Relaxed structures from a DFT study of W at the coincidence interface of Mo(110) with Ta-terminated WC-type TaN(0001)

They can include metastable forms and reference structures, such as a clean host or a free molecule. Learned potentials proposed many of the starting structures, and made any amorphous part.

A periodic cell (Mo89N42Ta56W), relaxed in r2SCAN with the first 43 atoms held:
188
Lattice="0 7.7175 0 -13.6428 0 0 -0.8689 -1.413 24.5561" pbc="T T T"
Mo -1.758 2.197 0.004
N -2.921 0.584 20.647
N -0.978 2.755 20.648
N -3.889 3.339 20.65
N -1.952 5.534 20.647
N -7.773 -1.166 20.66
N -10.701 -0.664 20.681
N -13.643 -0.034 20.654
N -5.828 1.098 20.654
N -8.746 1.564 20.668
N -11.68 2.104 20.679
N -6.8 3.826 20.656
N -9.723 4.302 20.677
N -12.662 4.89 20.669
N -4.857 6.083 20.653
Ta -3.247 -0.994 22.13
Ta -6.16 -0.54 22.134
Ta -9.056 -0.163 22.14
Ta -11.999 0.39 22.127
Ta -1.297 1.133 22.113
Ta -4.219 1.757 22.135
Ta -7.124 2.152 22.134
Ta -10.029 2.562 22.143
Ta -12.984 3.204 22.12
Ta -2.275 3.939 22.121
Ta -5.192 4.478 22.135
Ta -8.088 4.849 22.136
Ta -11.01 5.319 22.138
Ta -13.963 6.031 22.116
Mo -5.319 0.777 24.472
Mo -13.533 0.854 24.507
Mo -8.064 0.914 24.455
Mo -10.793 0.975 24.521
Mo -3.522 3.332 24.538
Mo -14.448 3.413 24.513
Mo -6.231 3.389 24.458
Mo -11.696 3.512 24.545
Mo -8.98 3.528 24.464
Mo -4.416 5.9 24.501
Mo -12.614 6.034 24.532
Mo -7.147 6.01 24.453
Mo -1.721 5.962 24.546
Mo -9.89 6.125 24.488
Mo -8.101 1.011 2.146
Mo -5.386 0.982 2.137
Mo -6.291 3.566 2.132
Mo -7.196 6.149 2.136
Mo -13.562 0.985 2.216
Mo -10.834 1.015 2.183
Mo -2.659 0.965 2.179
Mo -3.572 3.541 2.167
Mo -0.828 3.546 2.202
Mo -11.747 3.581 2.201
Mo -9.007 3.588 2.159
Mo -12.656 6.142 2.216
Mo -4.481 6.12 2.151
Mo -1.741 6.112 2.188
Mo -9.919 6.161 2.17
Mo -12.65 2.28 4.408
Mo -9.917 2.289 4.402
Mo -7.203 2.284 4.385
Mo -4.484 2.272 4.384
Mo -1.752 2.274 4.405
Mo -5.392 4.849 4.383
Mo -2.663 4.842 4.396
Mo -13.567 4.852 4.409
Mo -10.824 4.857 4.407
Mo -8.107 4.86 4.391
Mo -11.735 7.426 4.407
Mo -9.011 7.434 4.397
Mo -6.299 7.426 4.383
Mo -3.573 7.413 4.388
Mo -0.839 7.423 4.409
Mo -13.558 0.992 6.627
Mo -10.828 1.004 6.642
Mo -8.107 0.997 6.647
Mo -5.391 0.984 6.634
Mo -2.667 0.991 6.619
Mo -11.736 3.573 6.635
Mo -9.014 3.572 6.649
Mo -6.298 3.56 6.641
Mo -3.576 3.56 6.62
Mo -0.834 3.565 6.623
Mo -12.646 6.14 6.628
Mo -9.922 6.148 6.649
Mo -7.203 6.137 6.645
Mo -4.484 6.129 6.625
Mo -1.753 6.136 6.621
Mo -3.567 -0.32 8.843
Mo -0.839 -0.293 8.811
Mo -12.66 2.304 8.845
Mo -1.743 2.269 8.816
Mo -2.653 4.83 8.831
Mo -13.572 4.867 8.827
W -11.742 -0.266 8.863
Mo -9.009 -0.278 8.895
Mo -6.294 -0.309 8.881
Mo -9.917 2.299 8.886
Mo -7.2 2.273 8.894
Mo -4.481 2.252 8.851
Mo -5.389 4.829 8.864
Mo -10.825 4.875 8.874
Mo -8.104 4.856 8.899
Mo -2.671 0.933 11.03
Mo -3.574 3.471 11.03
Mo -12.653 6.201 11.045
Mo -5.364 0.885 11.098
Mo -13.569 1.006 11.062
Mo -8.097 1.006 11.134
Mo -10.841 1.113 11.091
Mo -6.27 3.487 11.121
Mo -9.015 3.627 11.131
Mo -0.844 3.553 11.084
Mo -11.744 3.67 11.059
Mo -4.469 6.025 11.061
Mo -7.182 6.102 11.131
Mo -1.759 6.111 11.067
Mo -9.933 6.239 11.118
Ta -6.167 -0.502 13.459
Ta -9.059 -0.132 13.456
Ta -11.99 0.362 13.457
Ta -1.297 1.093 13.475
Ta -4.224 1.768 13.459
Ta -7.132 2.192 13.46
Ta -10.029 2.58 13.451
Ta -12.98 3.161 13.468
Ta -2.276 3.911 13.476
Ta -5.196 4.506 13.457
Ta -8.095 4.886 13.459
Ta -11.004 5.315 13.45
Ta -13.963 5.98 13.473
Ta -3.253 6.712 13.467
N -10.698 -0.664 14.914
N -13.638 -0.057 14.927
N -2.925 0.579 14.944
N -5.83 1.112 14.941
N -8.746 1.578 14.932
N -11.676 2.093 14.91
N -0.976 2.737 14.939
N -3.893 3.341 14.945
N -6.801 3.841 14.94
N -9.721 4.311 14.923
N -12.656 4.868 14.915
N -1.953 5.523 14.944
N -4.861 6.091 14.943
N -7.773 6.568 14.938
Ta -12.008 0.477 16.348
Ta -10.058 2.679 16.349
Ta -11.033 5.433 16.348
Ta -6.163 -0.566 16.355
Ta -9.084 -0.066 16.352
Ta -1.291 1.079 16.354
Ta -4.216 1.656 16.355
Ta -7.136 2.174 16.355
Ta -12.982 3.246 16.35
Ta -2.267 3.85 16.356
Ta -5.189 4.407 16.355
Ta -8.109 4.912 16.354
Ta -13.958 6.021 16.351
Ta -3.242 6.616 16.356
N -10.707 -0.624 17.796
N -13.632 -0.042 17.793
N -2.915 0.548 17.795
N -5.835 1.085 17.798
N -8.758 1.592 17.798
N -11.682 2.138 17.795
N -0.964 2.731 17.794
N -3.889 3.306 17.797
N -6.809 3.826 17.798
N -9.733 4.34 17.797
N -12.657 4.905 17.794
N -1.939 5.501 17.795
N -4.862 6.057 17.797
N -7.783 6.567 17.798
Ta -3.241 -1.101 19.237
Ta -6.162 -0.572 19.24
Ta -9.084 -0.071 19.244
Ta -12.008 0.482 19.24
Ta -1.291 1.085 19.234
Ta -4.215 1.655 19.238
Ta -7.135 2.167 19.241
Ta -10.059 2.678 19.245
Ta -12.982 3.254 19.239
Ta -2.267 3.854 19.236
Ta -5.189 4.403 19.239
Ta -8.11 4.905 19.242
Ta -11.034 5.434 19.244
Ta -13.958 6.029 19.236

A periodic cell (Mo89N42Ta56W), relaxed in r2SCAN with the first 43 atoms held:
188
Lattice="0 7.7175 0 -13.6428 0 0 -0.8689 -1.413 24.5561" pbc="T T T"
Mo -1.758 2.197 0.004
N -2.921 0.584 20.647
N -0.978 2.755 20.648
N -3.889 3.339 20.65
N -1.952 5.534 20.647
N -7.773 -1.166 20.66
N -10.701 -0.664 20.681
N -13.643 -0.034 20.654
N -5.828 1.098 20.654
N -8.746 1.564 20.668
N -11.68 2.104 20.679
N -6.8 3.826 20.656
N -9.723 4.302 20.677
N -12.662 4.89 20.669
N -4.857 6.083 20.653
Ta -3.247 -0.994 22.13
Ta -6.16 -0.54 22.134
Ta -9.056 -0.163 22.14
Ta -11.999 0.39 22.127
Ta -1.297 1.133 22.113
Ta -4.219 1.757 22.135
Ta -7.124 2.152 22.134
Ta -10.029 2.562 22.143
Ta -12.984 3.204 22.12
Ta -2.275 3.939 22.121
Ta -5.192 4.478 22.135
Ta -8.088 4.849 22.136
Ta -11.01 5.319 22.138
Ta -13.963 6.031 22.116
Mo -5.319 0.777 24.472
Mo -13.533 0.854 24.507
Mo -8.064 0.914 24.455
Mo -10.793 0.975 24.521
Mo -3.522 3.332 24.538
Mo -14.448 3.413 24.513
Mo -6.231 3.389 24.458
Mo -11.696 3.512 24.545
Mo -8.98 3.528 24.464
Mo -4.416 5.9 24.501
Mo -12.614 6.034 24.532
Mo -7.147 6.01 24.453
Mo -1.721 5.962 24.546
Mo -9.89 6.125 24.488
Mo -8.101 1.011 2.147
Mo -5.386 0.982 2.137
Mo -6.291 3.565 2.133
Mo -7.196 6.149 2.136
Mo -13.562 0.985 2.216
Mo -10.834 1.014 2.183
Mo -2.659 0.965 2.179
Mo -3.572 3.54 2.167
Mo -0.827 3.545 2.202
Mo -11.747 3.58 2.201
Mo -9.008 3.587 2.159
Mo -12.656 6.141 2.216
Mo -4.481 6.119 2.151
Mo -1.741 6.111 2.188
Mo -9.919 6.16 2.17
Mo -12.65 2.279 4.408
Mo -9.917 2.286 4.402
Mo -7.203 2.283 4.385
Mo -4.484 2.27 4.383
Mo -1.752 2.273 4.404
Mo -5.392 4.848 4.382
Mo -2.663 4.841 4.396
Mo -13.566 4.851 4.41
Mo -10.824 4.856 4.406
Mo -8.106 4.859 4.389
Mo -11.735 7.425 4.407
Mo -9.011 7.433 4.397
Mo -6.299 7.425 4.384
Mo -3.573 7.412 4.388
Mo -0.839 7.422 4.408
Mo -13.56 0.99 6.624
Mo -10.829 1.001 6.642
Mo -8.109 0.995 6.648
Mo -5.391 0.982 6.633
Mo -2.667 0.989 6.618
Mo -11.735 3.57 6.638
Mo -9.013 3.571 6.646
Mo -6.296 3.559 6.639
Mo -3.576 3.558 6.62
Mo -0.834 3.563 6.623
Mo -12.646 6.139 6.629
Mo -9.92 6.146 6.646
Mo -7.202 6.135 6.644
Mo -4.484 6.127 6.625
Mo -1.752 6.135 6.621
Mo -3.566 -0.323 8.842
Mo -0.837 -0.296 8.811
Mo -12.661 2.298 8.846
Mo -1.743 2.264 8.816
Mo -2.653 4.827 8.831
Mo -13.572 4.863 8.826
Mo -11.741 -0.268 8.862
Mo -9.01 -0.281 8.895
Mo -6.294 -0.313 8.88
Mo -4.479 2.25 8.851
W -9.917 2.298 8.886
Mo -7.196 2.271 8.893
Mo -5.389 4.827 8.864
Mo -10.826 4.875 8.872
Mo -8.105 4.853 8.898
Mo -2.671 0.93 11.029
Mo -3.573 3.469 11.03
Mo -12.651 6.196 11.041
Mo -5.363 0.882 11.097
Mo -13.573 1.002 11.065
Mo -8.099 1.005 11.132
Mo -10.843 1.107 11.093
Mo -6.268 3.485 11.121
Mo -9.014 3.625 11.13
Mo -0.844 3.55 11.083
Mo -11.741 3.664 11.056
Mo -4.468 6.023 11.06
Mo -7.182 6.1 11.13
Mo -1.757 6.107 11.063
Mo -9.932 6.235 11.118
Ta -11.006 5.316 13.449
Ta -6.167 -0.502 13.458
Ta -9.06 -0.132 13.455
Ta -11.991 0.364 13.457
Ta -1.299 1.096 13.475
Ta -4.224 1.769 13.458
Ta -7.132 2.192 13.46
Ta -10.029 2.58 13.451
Ta -12.98 3.163 13.467
Ta -2.276 3.913 13.475
Ta -5.197 4.506 13.457
Ta -8.095 4.885 13.459
Ta -13.964 5.986 13.471
Ta -3.253 6.714 13.466
N -10.698 -0.663 14.914
N -13.639 -0.055 14.927
N -2.926 0.58 14.944
N -5.83 1.112 14.94
N -8.747 1.578 14.932
N -11.677 2.094 14.91
N -0.976 2.739 14.939
N -3.894 3.342 14.944
N -6.801 3.841 14.939
N -9.722 4.312 14.922
N -12.657 4.87 14.914
N -1.953 5.524 14.943
N -4.861 6.091 14.942
N -7.774 6.568 14.937
Ta -12.008 0.478 16.348
Ta -10.059 2.68 16.349
Ta -12.983 3.248 16.35
Ta -11.034 5.433 16.347
Ta -6.163 -0.566 16.354
Ta -9.084 -0.066 16.352
Ta -1.292 1.08 16.354
Ta -4.216 1.657 16.355
Ta -7.136 2.174 16.354
Ta -2.267 3.851 16.356
Ta -5.19 4.407 16.355
Ta -8.11 4.912 16.353
Ta -13.958 6.022 16.351
Ta -3.242 6.616 16.355
N -10.708 -0.623 17.796
N -13.632 -0.041 17.793
N -2.915 0.549 17.795
N -5.835 1.085 17.797
N -8.758 1.593 17.798
N -11.682 2.138 17.795
N -0.964 2.732 17.794
N -3.889 3.307 17.797
N -6.809 3.827 17.798
N -9.733 4.34 17.797
N -12.657 4.906 17.794
N -1.939 5.502 17.795
N -4.862 6.058 17.797
N -7.783 6.568 17.798
Ta -3.241 -1.1 19.237
Ta -6.162 -0.572 19.24
Ta -9.084 -0.071 19.244
Ta -12.008 0.482 19.24
Ta -1.291 1.085 19.234
Ta -4.215 1.655 19.238
Ta -7.135 2.167 19.241
Ta -10.059 2.678 19.245
Ta -12.983 3.254 19.239
Ta -2.267 3.854 19.235
Ta -5.189 4.403 19.239
Ta -8.11 4.905 19.242
Ta -11.034 5.434 19.244
Ta -13.959 6.029 19.236

A periodic cell (Mo89N42Ta56W), relaxed in r2SCAN with the first 43 atoms held:
188
Lattice="0 7.7175 0 -13.6428 0 0 -0.8689 -1.413 24.5561" pbc="T T T"
Mo -1.758 2.197 0.004
N -2.921 0.584 20.647
N -0.978 2.755 20.648
N -3.889 3.339 20.65
N -1.952 5.534 20.647
N -7.773 -1.166 20.66
N -10.701 -0.664 20.681
N -13.643 -0.034 20.654
N -5.828 1.098 20.654
N -8.746 1.564 20.668
N -11.68 2.104 20.679
N -6.8 3.826 20.656
N -9.723 4.302 20.677
N -12.662 4.89 20.669
N -4.857 6.083 20.653
Ta -3.247 -0.994 22.13
Ta -6.16 -0.54 22.134
Ta -9.056 -0.163 22.14
Ta -11.999 0.39 22.127
Ta -1.297 1.133 22.113
Ta -4.219 1.757 22.135
Ta -7.124 2.152 22.134
Ta -10.029 2.562 22.143
Ta -12.984 3.204 22.12
Ta -2.275 3.939 22.121
Ta -5.192 4.478 22.135
Ta -8.088 4.849 22.136
Ta -11.01 5.319 22.138
Ta -13.963 6.031 22.116
Mo -5.319 0.777 24.472
Mo -13.533 0.854 24.507
Mo -8.064 0.914 24.455
Mo -10.793 0.975 24.521
Mo -3.522 3.332 24.538
Mo -14.448 3.413 24.513
Mo -6.231 3.389 24.458
Mo -11.696 3.512 24.545
Mo -8.98 3.528 24.464
Mo -4.416 5.9 24.501
Mo -12.614 6.034 24.532
Mo -7.147 6.01 24.453
Mo -1.721 5.962 24.546
Mo -9.89 6.125 24.488
Mo -8.101 1.01 2.146
Mo -5.386 0.981 2.137
Mo -6.291 3.565 2.133
Mo -7.196 6.148 2.136
Mo -13.562 0.984 2.216
Mo -10.834 1.014 2.183
Mo -2.659 0.964 2.179
Mo -3.572 3.54 2.167
Mo -0.827 3.545 2.202
Mo -11.747 3.579 2.201
Mo -9.008 3.586 2.159
Mo -12.656 6.141 2.216
Mo -4.48 6.119 2.151
Mo -1.741 6.111 2.188
Mo -9.919 6.161 2.17
Mo -12.649 2.278 4.409
Mo -9.917 2.286 4.403
Mo -7.203 2.282 4.385
Mo -4.483 2.27 4.384
Mo -1.752 2.272 4.404
Mo -5.392 4.847 4.382
Mo -2.663 4.84 4.396
Mo -13.566 4.85 4.409
Mo -10.824 4.854 4.407
Mo -8.106 4.857 4.39
Mo -11.734 7.424 4.408
Mo -9.011 7.432 4.397
Mo -6.298 7.424 4.382
Mo -3.573 7.411 4.388
Mo -0.839 7.421 4.409
Mo -13.558 0.989 6.625
Mo -10.828 1 6.644
Mo -8.108 0.993 6.646
Mo -5.391 0.981 6.633
Mo -2.666 0.988 6.619
Mo -11.736 3.569 6.636
Mo -9.013 3.569 6.648
Mo -6.297 3.558 6.64
Mo -3.576 3.557 6.619
Mo -0.834 3.562 6.623
Mo -12.645 6.138 6.629
Mo -9.92 6.144 6.646
Mo -7.202 6.134 6.644
Mo -4.483 6.126 6.626
Mo -1.752 6.134 6.621
Mo -3.566 -0.323 8.842
Mo -0.836 -0.298 8.81
Mo -4.482 2.249 8.849
Mo -12.659 2.297 8.848
Mo -1.743 2.263 8.815
Mo -2.651 4.826 8.832
Mo -13.57 4.86 8.825
Mo -11.74 -0.273 8.861
Mo -9.01 -0.282 8.894
Mo -6.294 -0.312 8.88
Mo -9.915 2.295 8.885
Mo -7.199 2.27 8.892
Mo -5.39 4.826 8.864
Mo -10.823 4.872 8.871
Mo -8.104 4.853 8.897
Mo -2.67 0.936 11.029
Mo -3.574 3.471 11.03
Mo -12.65 6.189 11.041
Mo -5.364 0.883 11.097
Mo -13.568 0.994 11.064
Mo -8.097 1.002 11.132
Mo -10.837 1.103 11.088
Mo -6.272 3.485 11.119
Mo -9.013 3.622 11.129
W -0.841 3.551 11.083
Mo -11.74 3.66 11.056
Mo -4.469 6.024 11.06
Mo -7.183 6.1 11.129
Mo -1.758 6.109 11.064
Mo -9.93 6.232 11.116
Ta -11.005 5.317 13.45
Ta -6.168 -0.502 13.459
Ta -9.06 -0.132 13.455
Ta -11.991 0.368 13.456
Ta -1.299 1.1 13.473
Ta -4.225 1.769 13.459
Ta -7.133 2.192 13.46
Ta -10.029 2.581 13.451
Ta -12.982 3.166 13.469
Ta -2.278 3.913 13.477
Ta -5.198 4.507 13.456
Ta -8.096 4.885 13.459
Ta -13.964 5.987 13.47
Ta -3.255 6.716 13.465
N -10.699 -0.662 14.913
N -13.64 -0.055 14.924
N -2.926 0.581 14.943
N -5.831 1.112 14.94
N -8.747 1.578 14.931
N -11.676 2.095 14.91
N -0.977 2.741 14.939
N -3.895 3.343 14.945
N -6.802 3.842 14.94
N -9.722 4.312 14.922
N -12.657 4.871 14.914
N -1.953 5.526 14.942
N -4.862 6.092 14.942
N -7.774 6.568 14.937
Ta -12.008 0.478 16.347
Ta -10.059 2.68 16.349
Ta -11.034 5.434 16.347
Ta -6.163 -0.566 16.355
Ta -9.084 -0.065 16.351
Ta -1.292 1.081 16.353
Ta -4.216 1.657 16.355
Ta -7.136 2.174 16.354
Ta -12.983 3.248 16.35
Ta -2.268 3.852 16.356
Ta -5.19 4.408 16.355
Ta -8.11 4.912 16.353
Ta -13.958 6.023 16.35
Ta -3.242 6.617 16.355
N -10.708 -0.623 17.795
N -13.632 -0.04 17.793
N -2.915 0.549 17.795
N -5.835 1.085 17.798
N -8.758 1.593 17.798
N -11.682 2.138 17.794
N -0.964 2.732 17.794
N -3.889 3.307 17.797
N -6.809 3.827 17.798
N -9.733 4.34 17.797
N -12.657 4.906 17.794
N -1.94 5.503 17.795
N -4.862 6.058 17.797
N -7.783 6.568 17.798
Ta -3.241 -1.1 19.237
Ta -6.162 -0.572 19.24
Ta -9.084 -0.07 19.244
Ta -12.008 0.483 19.24
Ta -1.292 1.085 19.234
Ta -4.215 1.655 19.238
Ta -7.135 2.167 19.241
Ta -10.059 2.678 19.245
Ta -12.983 3.255 19.239
Ta -2.267 3.855 19.235
Ta -5.189 4.403 19.239
Ta -8.11 4.905 19.242
Ta -11.034 5.435 19.244
Ta -13.959 6.029 19.236

A periodic cell (Mo89N42Ta56W), relaxed in r2SCAN with the first 43 atoms held:
188
Lattice="0 7.7175 0 -13.6428 0 0 -0.8689 -1.413 24.5561" pbc="T T T"
Mo -1.758 2.197 0.004
N -2.921 0.584 20.647
N -0.978 2.755 20.648
N -3.889 3.339 20.65
N -1.952 5.534 20.647
N -7.773 -1.166 20.66
N -10.701 -0.664 20.681
N -13.643 -0.034 20.654
N -5.828 1.098 20.654
N -8.746 1.564 20.668
N -11.68 2.104 20.679
N -6.8 3.826 20.656
N -9.723 4.302 20.677
N -12.662 4.89 20.669
N -4.857 6.083 20.653
Ta -3.247 -0.994 22.13
Ta -6.16 -0.54 22.134
Ta -9.056 -0.163 22.14
Ta -11.999 0.39 22.127
Ta -1.297 1.133 22.113
Ta -4.219 1.757 22.135
Ta -7.124 2.152 22.134
Ta -10.029 2.562 22.143
Ta -12.984 3.204 22.12
Ta -2.275 3.939 22.121
Ta -5.192 4.478 22.135
Ta -8.088 4.849 22.136
Ta -11.01 5.319 22.138
Ta -13.963 6.031 22.116
Mo -5.319 0.777 24.472
Mo -13.533 0.854 24.507
Mo -8.064 0.914 24.455
Mo -10.793 0.975 24.521
Mo -3.522 3.332 24.538
Mo -14.448 3.413 24.513
Mo -6.231 3.389 24.458
Mo -11.696 3.512 24.545
Mo -8.98 3.528 24.464
Mo -4.416 5.9 24.501
Mo -12.614 6.034 24.532
Mo -7.147 6.01 24.453
Mo -1.721 5.962 24.546
Mo -9.89 6.125 24.488
Mo -8.102 1.01 2.146
Mo -5.386 0.981 2.137
Mo -6.292 3.564 2.132
Mo -7.197 6.148 2.136
Mo -13.562 0.984 2.216
Mo -10.834 1.014 2.183
Mo -2.659 0.964 2.179
Mo -3.572 3.54 2.167
Mo -0.827 3.545 2.202
Mo -11.748 3.579 2.201
Mo -9.008 3.586 2.159
Mo -12.656 6.141 2.216
Mo -4.481 6.118 2.151
Mo -1.742 6.111 2.188
Mo -9.919 6.16 2.17
Mo -12.65 2.278 4.408
Mo -9.918 2.285 4.403
Mo -7.204 2.282 4.385
Mo -4.484 2.269 4.383
Mo -1.753 2.272 4.404
Mo -13.567 4.849 4.409
Mo -5.393 4.847 4.382
Mo -2.664 4.84 4.396
Mo -10.825 4.854 4.406
Mo -8.107 4.857 4.389
Mo -11.735 7.424 4.408
Mo -9.012 7.432 4.396
Mo -6.3 7.423 4.382
Mo -3.574 7.411 4.388
Mo -0.84 7.421 4.408
Mo -13.561 0.989 6.626
Mo -10.829 0.999 6.643
Mo -8.11 0.992 6.646
Mo -5.393 0.98 6.631
Mo -2.667 0.986 6.618
Mo -11.737 3.568 6.636
Mo -9.015 3.568 6.648
Mo -6.299 3.557 6.639
Mo -3.577 3.556 6.618
Mo -0.835 3.561 6.623
Mo -12.646 6.137 6.629
Mo -9.922 6.143 6.647
Mo -7.204 6.133 6.645
Mo -4.485 6.126 6.624
Mo -1.753 6.133 6.621
Mo -3.568 -0.325 8.841
Mo -0.837 -0.299 8.811
Mo -4.484 2.245 8.847
Mo -12.659 2.295 8.846
Mo -1.744 2.263 8.819
Mo -2.654 4.824 8.83
Mo -13.571 4.859 8.824
Mo -11.742 -0.273 8.861
Mo -9.011 -0.283 8.894
Mo -6.297 -0.313 8.879
Mo -9.918 2.296 8.884
Mo -7.203 2.268 8.891
Mo -5.39 4.825 8.864
Mo -10.826 4.871 8.872
Mo -8.106 4.853 8.897
Mo -2.669 0.925 11.029
W -3.575 3.467 11.032
Mo -12.651 6.192 11.041
Mo -5.365 0.886 11.096
Mo -13.572 0.997 11.065
Mo -8.099 1.003 11.131
Mo -10.841 1.105 11.089
Mo -6.274 3.484 11.12
Mo -0.844 3.547 11.082
Mo -9.018 3.624 11.129
Mo -11.741 3.663 11.056
Mo -4.47 6.026 11.061
Mo -7.184 6.101 11.129
Mo -1.76 6.098 11.063
Mo -9.932 6.234 11.116
Ta -11.005 5.317 13.45
Ta -6.166 -0.502 13.458
Ta -9.059 -0.132 13.455
Ta -11.99 0.367 13.457
Ta -1.297 1.097 13.477
Ta -4.224 1.772 13.457
Ta -7.133 2.192 13.46
Ta -10.029 2.581 13.451
Ta -12.979 3.165 13.468
Ta -2.274 3.914 13.479
Ta -5.193 4.504 13.455
Ta -8.095 4.885 13.458
Ta -13.963 5.988 13.471
Ta -3.251 6.716 13.467
N -10.698 -0.662 14.913
N -13.638 -0.054 14.927
N -2.925 0.581 14.943
N -5.83 1.112 14.94
N -8.746 1.579 14.931
N -11.676 2.095 14.91
N -0.976 2.74 14.94
N -3.892 3.343 14.943
N -6.801 3.842 14.939
N -9.721 4.312 14.922
N -12.656 4.872 14.914
N -1.952 5.526 14.944
N -4.861 6.091 14.941
N -7.773 6.568 14.937
Ta -12.008 0.479 16.348
Ta -10.058 2.681 16.349
Ta -12.982 3.249 16.35
Ta -11.033 5.434 16.347
Ta -6.162 -0.565 16.354
Ta -9.084 -0.065 16.351
Ta -1.291 1.081 16.354
Ta -4.216 1.658 16.354
Ta -7.135 2.174 16.354
Ta -2.267 3.852 16.357
Ta -5.189 4.408 16.354
Ta -8.109 4.912 16.353
Ta -13.958 6.023 16.351
Ta -3.242 6.617 16.355
N -10.707 -0.623 17.796
N -13.632 -0.04 17.793
N -2.915 0.549 17.795
N -5.835 1.085 17.797
N -8.758 1.593 17.798
N -11.682 2.139 17.795
N -0.964 2.733 17.795
N -3.889 3.307 17.797
N -6.808 3.827 17.798
N -9.733 4.34 17.797
N -12.657 4.906 17.794
N -1.939 5.503 17.795
N -4.862 6.058 17.797
N -7.783 6.568 17.798
Ta -3.241 -1.1 19.237
Ta -6.162 -0.572 19.24
Ta -9.084 -0.07 19.243
Ta -12.008 0.483 19.24
Ta -1.291 1.085 19.234
Ta -4.215 1.655 19.238
Ta -7.135 2.167 19.241
Ta -10.059 2.678 19.245
Ta -12.982 3.255 19.239
Ta -2.267 3.855 19.236
Ta -5.189 4.404 19.239
Ta -8.11 4.905 19.242
Ta -11.034 5.435 19.244
Ta -13.958 6.029 19.236
